Relaxed point defects in RbBO2 (R-3c)

Each is one defect in a periodic cell, named by the atoms that it adds and removes. Nearby atoms may have rearranged, and its site needn't be the most stable one. Unless it was free, the lattice is the bulk crystal's, which may come from another functional.

Si in place of one B atom (B23O48Rb24Si, charge +1), loosely relaxed in r2SCAN:
96
Lattice="6.5915 -3.8056 -10.2944 0 7.6112 -10.2944 6.5915 3.8056 10.2944" pbc="T T T"
O 5.227 3.818 -15.236
B 5.858 2.56 -15
B 5.87 5.067 -14.999
O 7.266 2.612 -14.887
O 7.278 5.003 -14.873
B 8.034 3.804 -14.85
Rb 7.343 0 -13.512
Rb 2.921 5.023 -13.535
Rb 9.512 6.392 -13.489
O 7.971 1.423 -10.953
O 5.893 2.613 -10.991
B 7.308 2.559 -10.99
O 3.817 3.803 -10.981
B 5.132 3.806 -10.996
O 7.956 3.817 -11.025
O 5.885 5.004 -11.019
B 7.298 5.07 -11.002
O 7.952 6.211 -10.965
Rb 10.196 4.858 -9.675
Rb 3.804 6.434 -9.685
Rb 5.798 0.098 -9.633
B 7.468 -2.512 -8.353
O 8.121 -1.399 -8.384
Rb 9.51 1.179 -8.358
Rb 2.919 2.625 -8.37
B 0.875 6.317 -8.373
O 12.592 6.295 -8.434
O 1.426 7.611 -8.363
Rb 7.307 7.611 -8.364
O 10.188 7.611 -8.359
Si 11.714 7.612 -8.358
O 6.002 -2.49 -8.287
O 1.53 5.205 -8.344
O 5.21 1.396 -7.075
B 5.87 2.536 -7.072
O 7.284 2.592 -7.109
B 8.039 3.788 -7.105
O 9.356 3.795 -7.094
B 5.865 5.042 -7.062
O 7.279 4.982 -7.114
O 5.212 3.788 -7.039
O 5.208 6.183 -7.042
Rb 3.803 8.788 -7.042
Rb 7.45 0.04 -5.77
O 1.38 2.382 -5.774
O 7.951 9.012 -5.763
O 10.407 0.003 -5.747
Rb 2.921 4.96 -5.726
Rb 9.316 6.373 -5.689
O 5.201 -1.416 -4.627
O 11.77 5.242 -4.625
Rb 3.696 1.214 -4.494
Rb 10.297 2.634 -4.511
O 2.756 7.605 -4.502
Rb 5.757 7.623 -4.429
O 7.964 1.414 -3.266
O 5.894 2.611 -3.245
B 7.305 2.554 -3.247
O 3.82 3.805 -3.218
B 5.136 3.805 -3.217
O 7.965 3.806 -3.216
O 5.894 5 -3.189
B 7.305 5.058 -3.185
O 7.964 6.198 -3.165
Rb 5.757 -0.015 -2.004
B 1.442 0 -1.879
O 2.756 0.005 -1.931
Rb 10.295 4.976 -1.922
Rb 3.696 6.396 -1.941
O 7.277 10.219 -1.856
O 0.674 1.192 -1.843
O 11.77 2.369 -1.813
O 5.2 9.026 -1.81
B 12.449 1.245 -1.733
B 5.869 10.154 -1.734
O 11.816 -0.013 -1.503
Rb 9.318 1.235 -0.743
Rb 2.921 2.65 -0.709
Rb 7.45 7.573 -0.663
O 5.209 1.427 0.608
B 5.866 2.568 0.627
O 5.213 3.822 0.603
B 5.87 5.073 0.637
O 5.211 6.213 0.639
O 7.279 2.628 0.679
B 8.039 3.822 0.67
O 9.356 3.815 0.66
O 7.284 5.018 0.674
Rb 10.195 2.754 3.24
Rb 5.798 7.511 3.199
B 7.297 2.542 4.569
O 5.884 2.607 4.585
B 5.131 3.806 4.562
O 7.955 3.795 4.593
O 5.893 4.999 4.558
B 7.308 5.052 4.557

Si in place of one B atom (B23O48Rb24Si, charge -1), loosely relaxed in r2SCAN:
96
Lattice="6.5915 -3.8056 -10.2944 0 7.6112 -10.2944 6.5915 3.8056 10.2944" pbc="T T T"
B 8 3.802 -14.782
O 7.24 4.992 -14.76
O 7.262 2.6 -14.748
B 5.823 5.02 -14.659
B 5.843 2.547 -14.646
O 5.206 3.779 -14.377
O 7.973 3.811 -10.975
O 5.902 5.004 -10.972
B 7.314 5.063 -10.987
O 7.965 6.205 -11.002
O 7.985 1.42 -10.948
O 5.906 2.61 -10.916
B 7.319 2.556 -10.948
O 3.833 3.809 -10.919
B 5.148 3.806 -10.944
Rb 5.796 -0.012 -9.663
Rb 10.295 5.004 -9.704
Rb 3.804 6.461 -9.668
O 12.651 6.314 -8.812
B 0.843 6.335 -8.563
B 7.394 -2.525 -8.455
O 8.112 -1.404 -8.452
O 1.46 7.62 -8.457
O 6 -2.536 -8.426
Rb 9.505 1.206 -8.375
Rb 2.911 2.626 -8.379
O 1.578 5.234 -8.438
O 10.282 7.549 -8.409
Rb 7.425 7.594 -8.35
Si 11.784 7.46 -7.807
O 5.211 1.407 -7.054
O 7.29 2.598 -7.056
O 9.367 3.797 -7.051
Rb 3.718 8.789 -7.074
B 5.875 2.544 -7.043
O 5.219 3.798 -7.021
B 8.053 3.794 -7.048
Rb 12.387 3.961 -7.047
B 5.881 5.05 -7.032
O 7.294 4.99 -7.034
O 5.228 6.192 -7.04
Rb 7.368 -0.106 -5.866
O 10.392 0.02 -5.815
O 1.359 2.427 -5.814
Rb 2.843 5.043 -5.811
O 7.95 9.058 -5.756
Rb 9.451 6.417 -5.665
Rb 3.677 1.186 -4.503
Rb 10.3 2.63 -4.497
O 2.73 7.625 -4.521
Rb 5.754 7.623 -4.503
O 5.159 -1.451 -4.437
O 11.786 5.203 -4.375
Rb 9.444 -1.162 -3.255
O 7.955 1.42 -3.267
O 5.881 2.618 -3.25
B 7.298 2.558 -3.247
Rb 0.839 3.814 -3.217
O 3.803 3.809 -3.248
B 5.118 3.81 -3.241
O 7.948 3.818 -3.216
O 5.873 5.006 -3.218
B 7.286 5.07 -3.186
Rb 9.435 8.801 -3.172
O 7.933 6.213 -3.144
Rb 5.779 0.013 -1.957
O 11.795 0.029 -2.046
B 12.457 1.277 -1.969
Rb 3.697 6.443 -1.957
O 5.193 9.051 -2.011
B 5.853 10.19 -1.997
O 7.268 10.243 -1.968
B 1.438 0.017 -1.94
O 2.755 0.011 -1.929
O 0.688 1.216 -1.944
O 11.805 2.42 -1.947
Rb 10.282 5.013 -1.898
Rb 2.915 2.62 -0.661
Rb 9.544 1.17 -0.607
Rb 7.368 7.683 -0.592
O 5.248 1.414 0.626
B 5.901 2.555 0.636
O 7.314 2.62 0.65
O 5.242 3.809 0.634
B 8.066 3.819 0.644
O 7.303 5.012 0.627
B 5.888 5.071 0.63
O 5.222 6.205 0.626
O 9.381 3.821 0.655
Rb 10.282 2.624 3.227
O 5.873 5.033 4.447
O 5.878 2.643 4.507
B 7.292 2.585 4.513
B 5.116 3.835 4.478
O 7.945 3.841 4.487
B 7.287 5.096 4.47

Si in place of one B atom (B23O48Rb24Si, atomic moments summing to 0.5 μB), loosely relaxed in r2SCAN:
96
Lattice="6.5915 -3.8056 -10.2944 0 7.6112 -10.2944 6.5915 3.8056 10.2944" pbc="T T T"
O 7.249 2.602 -14.813
B 8.004 3.799 -14.808
O 7.244 4.992 -14.801
B 5.834 2.544 -14.742
B 5.828 5.045 -14.743
O 5.184 3.792 -14.605
Rb 7.399 -0.005 -13.519
O 7.968 1.411 -10.953
B 7.305 2.547 -10.965
B 5.133 3.799 -10.969
O 7.959 3.802 -10.995
O 5.888 4.995 -11.003
B 7.301 5.056 -10.997
O 7.955 6.198 -10.992
O 5.891 2.602 -10.949
O 3.818 3.799 -10.947
Rb 5.796 -0.012 -9.651
Rb 10.261 4.964 -9.7
Rb 3.795 6.448 -9.67
O 12.615 6.298 -8.636
B 0.847 6.316 -8.471
B 7.424 -2.531 -8.373
O 8.119 -1.42 -8.422
Rb 9.499 1.187 -8.372
Rb 2.92 2.626 -8.38
O 1.546 5.21 -8.409
O 1.441 7.602 -8.387
Rb 7.371 7.597 -8.361
O 10.233 7.586 -8.428
O 6.006 -2.522 -8.276
Si 11.729 7.522 -7.96
O 5.223 1.402 -7.075
B 5.882 2.542 -7.065
O 7.296 2.599 -7.088
B 8.05 3.799 -7.085
O 9.366 3.807 -7.087
B 5.872 5.047 -7.051
O 7.286 4.99 -7.075
Rb 3.758 8.778 -7.079
O 5.218 3.792 -7.035
O 5.212 6.186 -7.046
Rb 7.402 -0.047 -5.824
O 10.4 0.007 -5.797
O 1.368 2.4 -5.799
Rb 2.879 4.999 -5.783
O 7.95 9.03 -5.762
Rb 9.387 6.401 -5.674
O 5.171 -1.426 -4.499
Rb 3.685 1.203 -4.482
Rb 10.284 2.623 -4.507
O 11.772 5.206 -4.48
O 2.731 7.609 -4.52
Rb 5.747 7.603 -4.474
O 7.954 1.413 -3.262
Rb 9.463 -1.196 -3.244
O 5.882 2.611 -3.246
B 7.297 2.553 -3.246
O 3.806 3.803 -3.235
B 5.122 3.804 -3.228
O 7.952 3.808 -3.22
O 5.878 4.998 -3.2
B 7.291 5.06 -3.187
O 7.944 6.202 -3.162
Rb 9.434 8.829 -3.184
Rb 5.759 0.022 -1.975
Rb 3.706 6.404 -1.964
O 5.192 9.027 -1.951
B 1.429 0.009 -1.919
O 2.746 0.01 -1.92
O 11.781 0.005 -1.94
O 0.67 1.204 -1.919
B 12.438 1.259 -1.927
O 11.781 2.399 -1.927
Rb 10.267 4.983 -1.926
B 5.847 10.169 -1.934
O 7.262 10.231 -1.921
Rb 9.427 1.196 -0.679
Rb 2.912 2.629 -0.682
Rb 7.399 7.628 -0.636
O 5.221 1.421 0.614
B 5.877 2.562 0.625
O 5.22 3.815 0.612
B 5.875 5.069 0.634
O 5.214 6.207 0.637
O 7.291 2.623 0.653
B 8.048 3.818 0.651
O 9.365 3.816 0.652
O 7.29 5.014 0.653
Rb 10.247 2.695 3.215
Rb 5.789 7.635 3.207
O 5.88 2.619 4.542
B 7.293 2.558 4.539
B 5.124 3.815 4.51
O 7.949 3.814 4.54
O 5.882 5.012 4.491
B 7.296 5.069 4.508
